Relaxed crystal structures

La2SnSb3 (P-4m2), relaxed in r2SCAN+rVV10:
{"group": "P-4m2", "cell": {"a": 4.556, "c": 8.747}, "sites": [["La", "2g", 0, 0.5, 0.3049], ["Sn", "1a", 0, 0, 0], ["Sb", "1b", 0.5, 0.5, 0], ["Sb", "2g", 0, 0.5, 0.6752]]}

La2Sb3Te (P-4m2), relaxed in r2SCAN+rVV10:
{"group": "P-4m2", "cell": {"a": 4.451, "c": 9.385}, "sites": [["La", "2g", 0, 0.5, 0.279], ["Te", "1a", 0, 0, 0], ["Sb", "1b", 0.5, 0.5, 0], ["Sb", "2g", 0, 0.5, 0.6298]]}

La3ScSb2 (P-4m2), relaxed in r2SCAN+rVV10:
{"group": "P-4m2", "cell": {"a": 4.585, "c": 8.895}, "sites": [["Sb", "2g", 0, 0.5, 0.265], ["Sc", "1a", 0, 0, 0], ["La", "1b", 0.5, 0.5, 0], ["La", "2g", 0, 0.5, 0.6443]]}

La2ScMgSb2 (P-4m2), relaxed in r2SCAN+rVV10:
{"group": "P-4m2", "cell": {"a": 4.47, "c": 8.456}, "sites": [["Sb", "2g", 0, 0.5, 0.2485], ["Sc", "1a", 0, 0, 0], ["Mg", "1b", 0.5, 0.5, 0], ["La", "2g", 0, 0.5, 0.6505]]}

LaScSb (P4/nmm), relaxed in r2SCAN+rVV10:
{"group": "P4/nmm", "origin": 2, "cell": {"a": 4.45, "c": 8.606}, "sites": [["La", "2c", 0.25, 0.25, 0.3552], ["Sc", "2a", 0.75, 0.25, 0], ["Sb", "2c", 0.25, 0.25, 0.7595]]}

La3YSb2 (P-4m2), relaxed in r2SCAN+rVV10:
{"group": "P-4m2", "cell": {"a": 4.636, "c": 8.989}, "sites": [["Sb", "2g", 0, 0.5, 0.2696], ["Y", "1a", 0, 0, 0], ["La", "1b", 0.5, 0.5, 0], ["La", "2g", 0, 0.5, 0.6425]]}

Na2HfPtSb2 (P-4m2), relaxed in r2SCAN+rVV10:
{"group": "P-4m2", "cell": {"a": 4.32, "c": 7.71}, "sites": [["Sb", "2g", 0, 0.5, 0.2338], ["Hf", "1a", 0, 0, 0], ["Pt", "1b", 0.5, 0.5, 0], ["Na", "2g", 0, 0.5, 0.6526]]}

Na2TaIrSb2 (P-4m2), relaxed in r2SCAN+rVV10:
{"group": "P-4m2", "cell": {"a": 4.154, "c": 7.784}, "sites": [["Sb", "2g", 0, 0.5, 0.2319], ["Ta", "1a", 0, 0, 0], ["Ir", "1b", 0.5, 0.5, 0], ["Na", "2g", 0, 0.5, 0.6514]]}

Sr2ScIrSb2 (P-4m2), relaxed in r2SCAN+rVV10:
{"group": "P-4m2", "cell": {"a": 4.501, "c": 7.863}, "sites": [["Sb", "2g", 0, 0.5, 0.219], ["Sc", "1a", 0, 0, 0], ["Ir", "1b", 0.5, 0.5, 0], ["Sr", "2g", 0, 0.5, 0.6738]]}

Li2HfPtSb2 (P-4m2), relaxed in r2SCAN+rVV10:
{"group": "P-4m2", "cell": {"a": 4.202, "c": 7.033}, "sites": [["Sb", "2g", 0, 0.5, 0.2683], ["Hf", "1a", 0, 0, 0], ["Pt", "1b", 0.5, 0.5, 0], ["Li", "2g", 0, 0.5, 0.6761]]}

NbGeSb (P4/nmm), no spin, relaxed in r2SCAN+rVV10:
{"group": "P4/nmm", "origin": 1, "cell": {"a": 3.719, "c": 8.221}, "sites": [["Nb", "2c", 0, 0.5, 0.2456], ["Ge", "2a", 0, 0, 0], ["Sb", "2c", 0, 0.5, 0.6131]]}

Li2ZrPtSb2 (P-4m2), relaxed in r2SCAN+rVV10:
{"group": "P-4m2", "cell": {"a": 4.244, "c": 7.025}, "sites": [["Sb", "2g", 0, 0.5, 0.2667], ["Zr", "1a", 0, 0, 0], ["Pt", "1b", 0.5, 0.5, 0], ["Li", "2g", 0, 0.5, 0.6747]]}
